Relaxed point defects in V3SiC2 (P63/mmc)

Each is one defect in a periodic cell, named by the atoms that it adds and removes. Nearby atoms may have rearranged, and its site needn't be the most stable one. Unless it was free, the lattice is the bulk crystal's, which may come from another functional.

One interstitial H atom (C16HSi8V24, net moment 0.2 μB), relaxed in r2SCAN with the lattice free:
49
Lattice="2.9264 5.0686 0 2.9264 -5.0686 0 0 0 -16.9975" pbc="T T T"
C 2.916 -1.694 -15.808
C 1.465 0.847 -15.792
C 4.392 0.863 -15.808
C 2.942 3.374 -15.808
V 4.392 -0.842 -14.793
V 2.928 -3.376 -14.702
V 1.465 -0.843 -14.702
V 2.929 1.692 -14.702
Si 1.465 -2.532 -12.779
Si 4.392 -2.396 -12.799
Si 3.046 -0.065 -12.799
Si 5.738 -0.065 -12.799
H 1.465 0.847 -11.818
V 2.947 -3.387 -10.846
V 1.465 -0.821 -10.846
V 4.392 -0.842 -10.79
V 2.91 1.682 -10.846
C 2.919 -1.692 -9.743
C 1.465 0.847 -9.691
C 4.392 0.858 -9.743
C 2.938 3.376 -9.743
V 1.465 -2.532 -8.523
V 0.004 0.004 -8.507
V 2.927 0.004 -8.507
V 1.465 2.535 -8.507
C 2.926 -3.375 -7.286
C 1.465 -0.845 -7.286
C 4.392 -0.842 -7.282
C 2.931 1.694 -7.286
V 2.927 -1.688 -6.205
V 1.465 0.847 -6.213
V 4.392 0.849 -6.205
V 2.93 3.381 -6.205
Si 1.465 -2.532 -4.268
Si 0.016 0.01 -4.27
Si 2.915 0.01 -4.27
Si 1.465 2.522 -4.27
V 2.927 -1.688 -2.336
V 1.465 0.847 -2.333
V 4.392 0.85 -2.336
V 2.931 3.381 -2.336
C 2.928 -3.376 -1.254
C 1.465 -0.843 -1.254
C 4.392 -0.842 -1.26
C 2.93 1.693 -1.254
V 1.465 -2.532 -0.026
V 0.011 0.008 -0.034
V 2.92 0.008 -0.034
V 1.465 2.527 -0.034

One interstitial N atom (C36NSi18V54), relaxed in r2SCAN with the lattice free:
109
Lattice="4.3913 7.6059 0 4.3913 -7.6059 0 0 0 -16.9813" pbc="T T T"
C 4.395 -4.229 -15.779
C 2.939 -1.684 -15.771
C 5.851 -1.684 -15.771
C 1.463 0.849 -15.779
C 4.395 0.838 -15.771
C 7.327 0.849 -15.779
C 2.938 3.386 -15.769
C 5.852 3.386 -15.769
C 4.395 5.91 -15.769
V 4.395 -5.914 -14.771
V 2.924 -3.37 -14.701
V 5.866 -3.37 -14.701
V 1.472 -0.854 -14.701
V 7.319 -0.854 -14.701
V 4.395 -0.843 -14.653
V 2.942 1.694 -14.701
V 5.848 1.694 -14.701
V 4.395 4.227 -14.658
N 4.395 -5.914 -12.739
Si 4.395 -2.613 -12.739
Si 1.514 -2.507 -12.739
Si 7.277 -2.507 -12.739
Si 2.863 0.041 -12.739
Si 5.928 0.041 -12.739
Si 4.395 2.484 -12.739
Si 1.581 2.602 -12.739
Si 7.209 2.602 -12.739
Si 4.395 7.477 -12.739
V 2.924 -3.37 -10.776
V 5.866 -3.37 -10.776
V 1.472 -0.854 -10.776
V 7.319 -0.854 -10.776
V 4.395 -0.843 -10.825
V 2.942 1.694 -10.776
V 5.848 1.694 -10.776
V 4.395 4.227 -10.82
V 4.395 -5.914 -10.707
C 4.395 -4.229 -9.699
C 2.939 -1.684 -9.707
C 5.851 -1.684 -9.707
C 1.463 0.849 -9.699
C 4.395 0.838 -9.707
C 7.327 0.849 -9.699
C 2.938 3.386 -9.708
C 5.852 3.386 -9.708
C 4.395 5.91 -9.708
V 4.395 -2.53 -8.495
V 2.934 0 -8.495
V 5.856 0 -8.495
V 1.479 2.544 -8.464
V 4.395 2.542 -8.478
V 7.311 2.544 -8.464
V 2.936 5.07 -8.478
V 5.854 5.07 -8.478
V 4.395 7.594 -8.464
C 2.93 -3.377 -7.255
C 5.861 -3.377 -7.255
C 1.468 -0.845 -7.255
C 4.395 -0.843 -7.261
C 7.322 -0.845 -7.255
C 2.933 1.693 -7.255
C 5.857 1.693 -7.255
C 4.395 4.227 -7.257
C 4.395 -5.914 -7.245
V 4.395 -4.223 -6.171
V 2.93 -1.689 -6.179
V 5.86 -1.689 -6.179
V 1.468 0.846 -6.171
V 4.395 0.849 -6.179
V 7.322 0.846 -6.171
V 2.934 3.384 -6.165
V 5.856 3.384 -6.165
V 4.395 5.914 -6.165
Si 2.935 -5.071 -4.248
Si 1.477 -2.528 -4.248
Si 4.395 -2.525 -4.248
Si 7.314 -2.528 -4.248
Si 0.004 0.006 -4.248
Si 2.938 -0.002 -4.248
Si 5.852 -0.002 -4.248
Si 1.464 2.535 -4.248
Si 4.395 2.527 -4.248
V 4.395 -4.223 -2.325
V 2.93 -1.689 -2.317
V 5.86 -1.689 -2.317
V 1.468 0.846 -2.325
V 4.395 0.849 -2.317
V 7.322 0.846 -2.325
V 2.934 3.384 -2.331
V 5.856 3.384 -2.331
V 4.395 5.914 -2.331
C 4.395 -5.914 -1.251
C 2.93 -3.377 -1.241
C 5.861 -3.377 -1.241
C 1.468 -0.845 -1.241
C 4.395 -0.843 -1.236
C 7.322 -0.845 -1.241
C 2.933 1.693 -1.241
C 5.857 1.693 -1.241
C 4.395 4.227 -1.24
V 4.395 -2.53 -0.001
V 2.934 0 -0.001
V 5.856 0 -0.001
V 1.479 2.544 -0.032
V 4.395 2.542 -0.018
V 7.311 2.544 -0.032
V 2.936 5.07 -0.018
V 5.854 5.07 -0.018
V 4.395 7.594 -0.032

One interstitial He atom (C36HeSi18V54), relaxed in r2SCAN with the lattice free:
109
Lattice="-4.3972 -7.6163 0 -8.7945 0 0 0 -0.0002 -16.9773" pbc="T T T"
V -8.793 -5.112 -16.945
V -7.312 -2.547 -16.945
V -1.48 -2.547 -16.945
C -11.725 -6.787 -15.77
C -8.793 -6.793 -15.751
C -5.862 -6.787 -15.77
C -4.396 -4.248 -15.77
C -5.857 -1.707 -15.752
C -2.935 -1.707 -15.752
C -10.265 -4.252 -15.744
C -7.321 -4.252 -15.744
C -8.793 -1.702 -15.744
V -10.266 -5.946 -14.672
V -7.32 -5.946 -14.672
V -4.396 -5.941 -14.699
V -8.793 -3.402 -14.65
V -5.854 -3.406 -14.673
V -2.938 -3.406 -14.673
V -7.327 -0.855 -14.673
V -4.396 -0.863 -14.684
V -1.465 -0.855 -14.673
Si -4.396 -7.611 -12.754
Si -8.793 -5.108 -12.752
Si -5.842 -5.106 -12.754
Si -2.95 -5.106 -12.754
Si -4.396 -2.553 -12.753
Si -7.316 -2.549 -12.752
Si -1.476 -2.549 -12.752
Si -5.86 -0.019 -12.753
Si -2.932 -0.019 -12.753
V -8.793 -3.402 -10.85
V -10.265 -5.945 -10.836
V -7.322 -5.945 -10.836
V -4.396 -5.941 -10.812
V -5.856 -3.405 -10.835
V -2.937 -3.405 -10.835
V -7.327 -0.856 -10.835
V -4.396 -0.863 -10.831
V -1.465 -0.856 -10.835
C -8.793 -6.79 -9.756
C -10.266 -4.252 -9.756
C -7.321 -4.252 -9.756
C -8.793 -1.702 -9.756
C -5.859 -1.708 -9.756
C -2.933 -1.708 -9.756
C -11.725 -6.787 -9.741
C -5.862 -6.787 -9.741
C -4.396 -4.249 -9.741
V -11.734 -5.1 -8.52
V -8.793 -5.108 -8.549
V -5.853 -5.1 -8.52
V -4.396 -2.555 -8.523
V -7.316 -2.549 -8.548
V -1.476 -2.549 -8.548
V -8.793 -0.006 -8.52
V -5.861 -0.018 -8.523
V -2.931 -0.018 -8.523
C -10.258 -5.955 -7.31
C -7.329 -5.955 -7.31
C -8.793 -3.402 -7.35
C -5.85 -3.394 -7.309
C -2.942 -3.394 -7.309
C -7.315 -0.857 -7.31
C -4.396 -0.863 -7.281
C -1.477 -0.857 -7.309
C -4.396 -5.941 -7.206
V -10.242 -4.239 -6.294
V -7.345 -4.239 -6.294
V -8.793 -1.73 -6.294
V -11.666 -6.82 -6.22
V -8.793 -6.79 -6.196
V -5.92 -6.82 -6.22
V -4.396 -4.181 -6.221
V -5.859 -1.708 -6.196
V -2.933 -1.708 -6.196
He -4.396 -5.94 -4.694
Si -8.793 -4.993 -4.258
Si -10.171 -2.607 -4.257
Si -7.416 -2.607 -4.257
Si -4.396 -2.548 -4.266
Si -5.853 -0.021 -4.266
Si -2.94 -0.021 -4.266
Si -11.366 -4.889 -4.22
Si -6.22 -4.889 -4.22
Si -8.793 -0.431 -4.221
V -11.705 -6.797 -2.353
V -5.882 -6.797 -2.353
V -4.396 -4.225 -2.353
V -8.793 -6.783 -2.33
V -5.865 -1.711 -2.331
V -2.927 -1.711 -2.331
V -10.227 -4.23 -2.211
V -7.359 -4.23 -2.211
V -8.793 -1.746 -2.21
C -4.396 -5.94 -1.292
C -4.396 -0.863 -1.257
C -10.263 -5.955 -1.226
C -7.324 -5.955 -1.226
C -5.848 -3.398 -1.227
C -2.944 -3.398 -1.227
C -7.317 -0.853 -1.227
C -1.475 -0.853 -1.227
C -8.793 -3.402 -1.147
V -11.735 -5.1 -0.015
V -5.852 -5.1 -0.015
V -4.396 -2.56 -0.016
V -8.793 -0.005 -0.016
V -5.866 -0.015 -0.016
V -2.926 -0.015 -0.016

One interstitial O atom (C36OSi18V54), relaxed in r2SCAN with the lattice free:
109
Lattice="4.3878 7.6 0 4.3878 -7.6 0 0 0 -17.0171" pbc="T T T"
V 2.932 -5.049 -16.99
V 1.474 -2.526 -17.013
V 4.389 -2.526 -17.013
V 0.018 -0.002 -16.99
V 2.932 -0.001 -17.013
V 5.845 -0.002 -16.99
C 4.395 -4.215 -15.784
C 2.932 -1.684 -15.791
C 5.855 -1.686 -15.784
C 1.472 0.848 -15.784
C 4.392 0.848 -15.784
C 7.32 0.849 -15.77
C 2.932 3.383 -15.795
C 5.857 3.385 -15.784
C 4.396 5.914 -15.784
V 4.396 -5.905 -14.696
V 2.932 -3.368 -14.696
V 5.856 -3.372 -14.709
V 1.473 -0.842 -14.696
V 4.39 -0.842 -14.696
V 7.32 -0.842 -14.696
V 2.932 1.692 -14.709
V 5.855 1.695 -14.696
V 4.395 4.228 -14.709
Si 2.932 -5.061 -12.775
Si 4.402 -2.533 -12.775
Si 0.007 0.004 -12.775
Si 2.932 0.014 -12.775
Si 5.856 0.004 -12.775
Si 1.481 2.545 -12.775
Si 4.383 2.545 -12.775
Si 2.932 5.058 -12.775
Si 5.849 5.067 -12.775
V 4.396 -5.905 -10.855
V 2.932 -3.368 -10.854
V 1.473 -0.842 -10.854
V 4.39 -0.842 -10.854
V 7.32 -0.842 -10.855
V 5.855 1.695 -10.855
V 5.856 -3.372 -10.841
V 2.932 1.692 -10.841
V 4.395 4.228 -10.841
C 4.395 -4.215 -9.766
C 2.932 -1.684 -9.76
C 5.855 -1.686 -9.766
C 1.472 0.848 -9.766
C 4.392 0.848 -9.766
C 7.32 0.849 -9.781
C 2.932 3.383 -9.755
C 5.857 3.385 -9.766
C 4.396 5.914 -9.766
V 2.932 -5.049 -8.56
V 0.018 -0.002 -8.56
V 5.845 -0.002 -8.56
V 1.474 -2.526 -8.538
V 4.389 -2.526 -8.538
V 2.932 -0.001 -8.538
V 1.469 2.538 -8.526
V 4.394 2.538 -8.526
V 2.932 5.071 -8.526
C 4.387 -5.91 -7.327
C 2.932 -3.362 -7.308
C 5.867 -3.379 -7.308
C 1.478 -0.845 -7.308
C 4.385 -0.845 -7.308
C 7.32 -0.831 -7.327
C 2.932 1.705 -7.308
C 5.864 1.69 -7.327
C 4.385 4.221 -7.308
V 7.32 0.849 -6.335
V 4.395 -4.214 -6.243
V 2.932 -1.684 -6.187
V 5.854 -1.686 -6.243
V 1.472 0.848 -6.243
V 4.391 0.848 -6.243
V 2.932 3.383 -6.187
V 5.857 3.386 -6.243
V 4.397 5.914 -6.243
Si 5.763 -5.116 -4.267
Si 2.932 -4.847 -4.267
Si 4.47 -2.572 -4.267
Si 7.32 -2.42 -4.267
Si 0.192 -0.103 -4.267
Si 5.671 -0.103 -4.267
Si 2.932 0.092 -4.267
O 7.32 0.849 -4.267
Si 4.488 2.484 -4.267
Si 5.781 5.028 -4.267
V 4.395 -4.214 -2.29
V 2.932 -1.684 -2.347
V 5.854 -1.686 -2.29
V 1.472 0.848 -2.29
V 4.391 0.848 -2.29
V 2.932 3.383 -2.346
V 5.857 3.386 -2.29
V 4.397 5.914 -2.29
V 7.32 0.849 -2.199
C 4.387 -5.91 -1.207
C 2.932 -3.362 -1.225
C 5.867 -3.379 -1.225
C 1.478 -0.845 -1.225
C 4.385 -0.845 -1.225
C 7.32 -0.831 -1.207
C 2.932 1.705 -1.225
C 5.864 1.69 -1.207
C 4.385 4.221 -1.225
V 1.469 2.538 -0.007
V 4.394 2.538 -0.007
V 2.932 5.071 -0.007

One interstitial Co atom (C36CoSi18V54, net moment 0.8 μB), relaxed in r2SCAN with the lattice free:
109
Lattice="4.3905 7.6046 0 4.3905 -7.6046 0 0 0 -17.0539" pbc="T T T"
V 2.937 -5.075 -17.039
V 1.478 -2.533 -17.019
V 4.397 -2.531 -17.037
V 7.316 -2.533 -17.019
V 0.006 0.001 -17.039
V 2.94 -0.007 -17.037
V 5.854 -0.007 -17.037
V 1.467 2.53 -17.039
V 4.397 2.523 -17.019
C 4.397 -4.226 -15.816
C 2.938 -1.691 -15.807
C 5.856 -1.691 -15.807
C 1.471 0.841 -15.816
C 4.397 0.837 -15.807
C 7.323 0.841 -15.816
C 2.93 3.375 -15.808
C 5.864 3.375 -15.808
C 4.397 5.915 -15.808
V 4.397 -5.918 -14.739
V 2.936 -3.383 -14.727
V 5.858 -3.383 -14.727
V 1.471 -0.845 -14.727
V 4.397 -0.848 -14.714
V 7.323 -0.845 -14.727
V 2.932 1.685 -14.726
V 5.862 1.685 -14.727
V 4.397 4.222 -14.718
Si 2.942 -5.078 -12.803
Si 4.397 -2.552 -12.803
Si 1.475 -2.535 -12.803
Si 0.006 0.007 -12.803
Si 2.922 0.004 -12.803
Si 5.872 0.004 -12.803
Si 1.461 2.527 -12.803
Si 4.397 2.526 -12.803
Si 2.928 5.07 -12.803
V 4.397 -5.918 -10.866
V 2.936 -3.383 -10.879
V 5.858 -3.383 -10.879
V 1.471 -0.845 -10.879
V 4.397 -0.848 -10.892
V 7.323 -0.845 -10.879
V 2.932 1.685 -10.879
V 5.862 1.685 -10.879
V 4.397 4.222 -10.888
C 4.397 -4.226 -9.79
C 2.938 -1.691 -9.799
C 5.856 -1.691 -9.799
C 1.471 0.841 -9.79
C 4.397 0.837 -9.799
C 7.323 0.841 -9.79
C 2.93 3.375 -9.798
C 5.864 3.375 -9.798
C 4.397 5.915 -9.798
V 2.937 -5.075 -8.566
V 1.478 -2.533 -8.586
V 4.397 -2.531 -8.569
V 7.316 -2.533 -8.586
V 0.006 0.001 -8.566
V 2.94 -0.007 -8.569
V 5.854 -0.007 -8.569
V 1.467 2.53 -8.566
V 4.397 2.523 -8.586
C 4.397 4.222 -7.396
C 4.397 -5.918 -7.336
C 2.945 -3.381 -7.339
C 5.849 -3.381 -7.339
C 1.478 -0.839 -7.339
C 4.397 -0.848 -7.327
C 7.316 -0.839 -7.339
C 2.929 1.676 -7.339
C 5.865 1.676 -7.339
V 4.397 -4.223 -6.254
V 1.474 0.84 -6.254
V 7.32 0.84 -6.254
V 2.964 3.394 -6.317
V 5.83 3.394 -6.317
V 4.397 5.877 -6.317
V 2.935 -1.692 -6.244
V 5.859 -1.692 -6.244
V 4.397 0.841 -6.244
Co 4.397 -5.918 -4.276
Si 4.397 -2.499 -4.276
Si 2.967 -0.022 -4.276
Si 5.827 -0.022 -4.276
Si 4.397 2.591 -4.276
Si 1.824 2.736 -4.276
Si 6.97 2.736 -4.276
Si 2.984 5.037 -4.276
Si 5.81 5.037 -4.276
Si 4.397 7.193 -4.276
V 4.397 -4.223 -2.298
V 2.935 -1.692 -2.308
V 5.859 -1.692 -2.308
V 1.474 0.84 -2.298
V 4.397 0.841 -2.308
V 7.32 0.84 -2.298
V 2.964 3.394 -2.235
V 5.83 3.394 -2.235
V 4.397 5.877 -2.235
C 4.397 -5.918 -1.216
C 2.945 -3.381 -1.213
C 5.849 -3.381 -1.213
C 1.478 -0.839 -1.213
C 4.397 -0.848 -1.225
C 7.316 -0.839 -1.213
C 2.929 1.676 -1.213
C 5.865 1.676 -1.213
C 4.397 4.222 -1.156

One interstitial B atom (BC36Si18V54, net moment 2.2 μB), relaxed in r2SCAN with the lattice free:
109
Lattice="4.3978 7.6172 0 4.3978 -7.6172 0 0 0 -16.8929" pbc="T T T"
V 4.399 2.538 -16.882
V 2.935 5.074 -16.882
V 5.863 5.074 -16.882
C 4.399 -4.237 -15.703
C 2.936 -1.694 -15.675
C 5.862 -1.694 -15.675
C 1.465 0.844 -15.703
C 4.399 0.84 -15.675
C 7.333 0.844 -15.703
C 2.931 3.381 -15.671
C 5.867 3.381 -15.671
C 4.399 5.924 -15.671
V 4.399 -5.927 -14.636
V 2.938 -3.394 -14.606
V 5.86 -3.394 -14.606
V 1.465 -0.842 -14.606
V 4.399 -0.849 -14.599
V 7.333 -0.842 -14.606
V 2.926 1.688 -14.606
V 5.872 1.688 -14.606
V 4.399 4.229 -14.563
Si 4.399 -7.591 -12.682
Si 2.958 -5.096 -12.682
Si 5.839 -5.096 -12.682
Si 1.491 -2.528 -12.682
Si 4.399 -2.549 -12.682
Si 7.307 -2.528 -12.682
Si 2.927 0 -12.682
Si 5.871 0 -12.682
Si 4.399 2.508 -12.682
V 2.938 -3.394 -10.758
V 5.86 -3.394 -10.758
V 1.465 -0.842 -10.758
V 4.399 -0.849 -10.765
V 7.333 -0.842 -10.758
V 2.926 1.688 -10.758
V 5.872 1.688 -10.758
V 4.399 4.229 -10.801
V 4.399 -5.927 -10.728
C 4.399 -4.237 -9.661
C 2.936 -1.694 -9.689
C 5.862 -1.694 -9.689
C 1.465 0.844 -9.661
C 4.399 0.84 -9.689
C 7.333 0.844 -9.661
C 2.931 3.381 -9.693
C 5.867 3.381 -9.693
C 4.399 5.924 -9.693
V 4.399 -2.55 -8.457
V 2.926 0.001 -8.457
V 5.872 0.001 -8.457
V 4.399 2.538 -8.482
V 2.935 5.074 -8.482
V 5.863 5.074 -8.482
V 4.399 -7.607 -8.432
V 2.944 -5.088 -8.432
V 5.854 -5.088 -8.432
C 4.399 4.229 -7.318
C 4.399 -5.927 -7.194
C 2.949 -3.394 -7.225
C 5.849 -3.394 -7.225
C 1.471 -0.833 -7.225
C 4.399 -0.849 -7.24
C 7.327 -0.833 -7.225
C 2.92 1.678 -7.225
C 5.878 1.678 -7.225
V 2.935 -1.694 -6.175
V 5.862 -1.694 -6.175
V 4.399 0.841 -6.175
V 2.957 3.396 -6.227
V 5.841 3.396 -6.227
V 4.399 5.894 -6.227
V 4.399 -4.239 -6.038
V 1.463 0.846 -6.038
V 7.335 0.846 -6.038
B 4.399 -5.927 -4.236
Si 4.399 -2.463 -4.236
Si 3.002 -0.043 -4.236
Si 5.796 -0.043 -4.236
Si 4.399 2.6 -4.236
Si 1.744 2.696 -4.236
Si 7.054 2.696 -4.236
Si 2.989 5.043 -4.236
Si 5.809 5.043 -4.236
Si 4.399 7.294 -4.236
V 4.399 -4.239 -2.433
V 1.463 0.846 -2.433
V 7.335 0.846 -2.433
V 2.935 -1.694 -2.296
V 5.862 -1.694 -2.296
V 4.399 0.841 -2.296
V 2.957 3.396 -2.244
V 5.841 3.396 -2.244
V 4.399 5.894 -2.244
C 4.399 -5.927 -1.278
C 2.949 -3.394 -1.246
C 5.849 -3.394 -1.246
C 1.471 -0.833 -1.246
C 4.399 -0.849 -1.231
C 7.327 -0.833 -1.246
C 2.92 1.678 -1.246
C 5.878 1.678 -1.246
C 4.399 4.229 -1.153
V 4.399 -7.607 -0.039
V 2.944 -5.088 -0.039
V 5.854 -5.088 -0.039
V 4.399 -2.55 -0.014
V 2.926 0.001 -0.014
V 5.872 0.001 -0.014

One interstitial F atom (C36FSi18V54, net moment 5.5 μB), relaxed in r2SCAN with the lattice free:
109
Lattice="4.3966 7.6152 0 4.4023 -7.6185 0 0 0 -17.0245" pbc="T T T"
C 4.416 -4.22 -15.843
C 2.917 -1.677 -15.838
C 5.869 -1.704 -15.843
C 1.469 0.83 -15.84
C 4.42 0.865 -15.824
C 7.309 0.864 -15.819
C 2.918 3.399 -15.843
C 5.864 3.366 -15.824
C 4.418 5.938 -15.84
V 4.404 -5.913 -14.785
V 2.949 -3.388 -14.788
V 1.467 -0.84 -14.842
V 4.415 -0.85 -14.788
V 7.329 -0.847 -14.785
V 2.93 1.714 -14.784
V 4.383 4.231 -14.784
V 5.865 -3.379 -14.719
V 5.86 1.701 -14.654
Si 3.16 -4.997 -12.771
Si 4.25 -2.447 -12.771
F 1.354 -0.775 -12.771
Si 5.914 -0.228 -12.771
Si 8.437 0.213 -12.771
Si 3.521 0.315 -12.771
Si 1.444 2.404 -12.771
Si 4.126 2.702 -12.771
Si 5.891 4.419 -12.771
Si 3.043 5.173 -12.771
V 5.86 1.701 -10.889
V 4.404 -5.913 -10.758
V 2.949 -3.388 -10.754
V 5.865 -3.379 -10.823
V 4.415 -0.85 -10.754
V 7.329 -0.847 -10.758
V 2.93 1.714 -10.758
V 4.383 4.231 -10.758
V 1.467 -0.84 -10.7
C 4.416 -4.22 -9.7
C 2.917 -1.677 -9.704
C 5.869 -1.704 -9.7
C 1.469 0.83 -9.702
C 4.42 0.865 -9.719
C 7.309 0.864 -9.723
C 2.918 3.399 -9.7
C 5.864 3.366 -9.719
C 4.418 5.938 -9.702
V 4.396 -7.608 -8.465
V 5.866 -5.075 -8.489
V 4.4 -2.533 -8.483
V 7.335 -2.532 -8.489
V 2.942 0.01 -8.466
V 5.868 0.014 -8.486
V 4.406 2.54 -8.485
V 7.324 2.537 -8.486
V 5.865 5.073 -8.466
C 4.4 -5.919 -7.257
C 2.934 -3.382 -7.256
C 5.868 -3.381 -7.267
C 4.402 -0.839 -7.256
C 7.332 -0.84 -7.257
C 2.935 1.698 -7.256
C 5.866 1.697 -7.272
C 4.399 4.234 -7.256
C 1.467 -0.84 -7.25
V 4.398 -4.228 -6.179
V 2.935 -1.688 -6.174
V 5.867 -1.684 -6.179
V 1.467 0.855 -6.174
V 4.405 0.853 -6.178
V 7.328 0.853 -6.178
V 2.934 3.39 -6.18
V 5.866 3.384 -6.178
V 4.396 5.928 -6.174
Si 4.4 -7.61 -4.259
Si 2.937 -5.072 -4.259
Si 5.868 -5.063 -4.259
Si 1.467 -2.534 -4.259
Si 4.409 -2.538 -4.259
Si 7.325 -2.54 -4.259
Si 2.934 0.007 -4.259
Si 5.867 0.004 -4.259
Si 4.397 2.545 -4.259
V 4.398 -4.228 -2.339
V 2.935 -1.688 -2.344
V 5.867 -1.684 -2.339
V 1.467 0.855 -2.343
V 4.405 0.853 -2.34
V 7.328 0.853 -2.34
V 2.934 3.39 -2.338
V 5.866 3.384 -2.34
V 4.396 5.928 -2.343
C 4.4 -5.919 -1.261
C 2.934 -3.382 -1.262
C 5.868 -3.381 -1.251
C 1.467 -0.84 -1.268
C 4.402 -0.839 -1.262
C 7.332 -0.84 -1.261
C 2.935 1.698 -1.262
C 4.399 4.234 -1.262
C 5.866 1.697 -1.246
V 4.396 -7.608 -0.052
V 2.942 0.01 -0.052
V 5.865 5.073 -0.052
V 5.866 -5.075 -0.029
V 4.4 -2.533 -0.035
V 7.335 -2.532 -0.029
V 5.868 0.014 -0.032
V 4.406 2.54 -0.033
V 7.324 2.537 -0.032

One interstitial Cl atom (C36ClSi18V54, net moment 5.2 μB), relaxed in r2SCAN with the lattice free:
109
Lattice="4.4137 7.6447 0 4.4137 -7.6447 0 0 0 -17.0546" pbc="T T T"
C 4.415 -4.253 -15.912
C 2.957 -1.694 -15.894
C 5.872 -1.694 -15.894
C 1.469 0.848 -15.912
C 4.415 0.831 -15.894
C 7.36 0.848 -15.912
C 2.971 3.411 -15.862
C 5.859 3.411 -15.862
C 4.415 5.911 -15.862
V 4.415 -5.949 -15.003
V 2.947 -3.379 -14.842
V 5.883 -3.379 -14.842
V 1.493 -0.86 -14.842
V 4.415 -0.852 -14.776
V 7.337 -0.86 -14.842
V 2.961 1.682 -14.842
V 5.869 1.682 -14.842
V 4.415 4.244 -14.671
Cl 4.415 -5.949 -12.797
Si 4.415 -2.688 -12.797
Si 1.799 -2.363 -12.797
Si 7.031 -2.363 -12.797
Si 2.825 0.065 -12.797
Si 6.005 0.065 -12.797
Si 4.415 2.168 -12.797
Si 2.144 2.933 -12.797
Si 6.686 2.933 -12.797
Si 4.415 6.866 -12.797
V 4.415 4.244 -10.922
V 2.947 -3.379 -10.751
V 5.883 -3.379 -10.751
V 1.493 -0.86 -10.751
V 4.415 -0.852 -10.817
V 7.337 -0.86 -10.751
V 2.961 1.682 -10.751
V 5.869 1.682 -10.751
V 4.415 -5.949 -10.59
C 4.415 -4.253 -9.681
C 2.957 -1.694 -9.699
C 5.872 -1.694 -9.699
C 1.469 0.848 -9.681
C 4.415 0.831 -9.699
C 7.36 0.848 -9.681
C 2.971 3.411 -9.731
C 5.859 3.411 -9.731
C 4.415 5.911 -9.731
V 4.415 -2.549 -8.484
V 2.946 -0.004 -8.484
V 5.884 -0.004 -8.484
V 4.415 2.558 -8.488
V 2.954 5.087 -8.488
V 5.875 5.087 -8.488
V 1.495 2.558 -8.447
V 7.335 2.558 -8.447
V 4.415 7.616 -8.447
C 2.938 -3.399 -7.254
C 5.892 -3.399 -7.254
C 1.471 -0.858 -7.254
C 4.415 -0.852 -7.261
C 7.359 -0.858 -7.254
C 2.948 1.7 -7.254
C 5.882 1.7 -7.254
C 4.415 4.244 -7.277
C 4.415 -5.949 -7.24
V 4.415 -4.246 -6.174
V 2.94 -1.704 -6.186
V 5.89 -1.704 -6.186
V 1.475 0.845 -6.174
V 7.354 0.845 -6.174
V 4.415 0.851 -6.186
V 2.951 3.399 -6.181
V 5.878 3.399 -6.181
V 4.415 5.934 -6.181
Si 1.476 -2.549 -4.269
Si 4.415 -2.534 -4.269
Si 7.353 -2.549 -4.269
Si 2.958 -0.011 -4.269
Si 5.871 -0.011 -4.269
Si 1.478 2.549 -4.269
Si 4.415 2.541 -4.269
Si 7.352 2.549 -4.269
Si 4.415 7.635 -4.269
V 4.415 -4.246 -2.365
V 2.94 -1.704 -2.352
V 5.89 -1.704 -2.352
V 1.475 0.845 -2.365
V 7.354 0.845 -2.365
V 4.415 0.851 -2.352
V 2.951 3.399 -2.358
V 5.878 3.399 -2.358
V 4.415 5.934 -2.358
C 4.415 -5.949 -1.298
C 2.938 -3.399 -1.284
C 5.892 -3.399 -1.284
C 1.471 -0.858 -1.284
C 4.415 -0.852 -1.277
C 7.359 -0.858 -1.284
C 2.948 1.7 -1.284
C 5.882 1.7 -1.284
C 4.415 4.244 -1.261
V 4.415 -2.549 -0.054
V 2.946 -0.004 -0.054
V 5.884 -0.004 -0.054
V 1.495 2.558 -0.091
V 4.415 2.558 -0.05
V 7.335 2.558 -0.091
V 2.954 5.087 -0.05
V 5.875 5.087 -0.05
V 4.415 7.616 -0.091
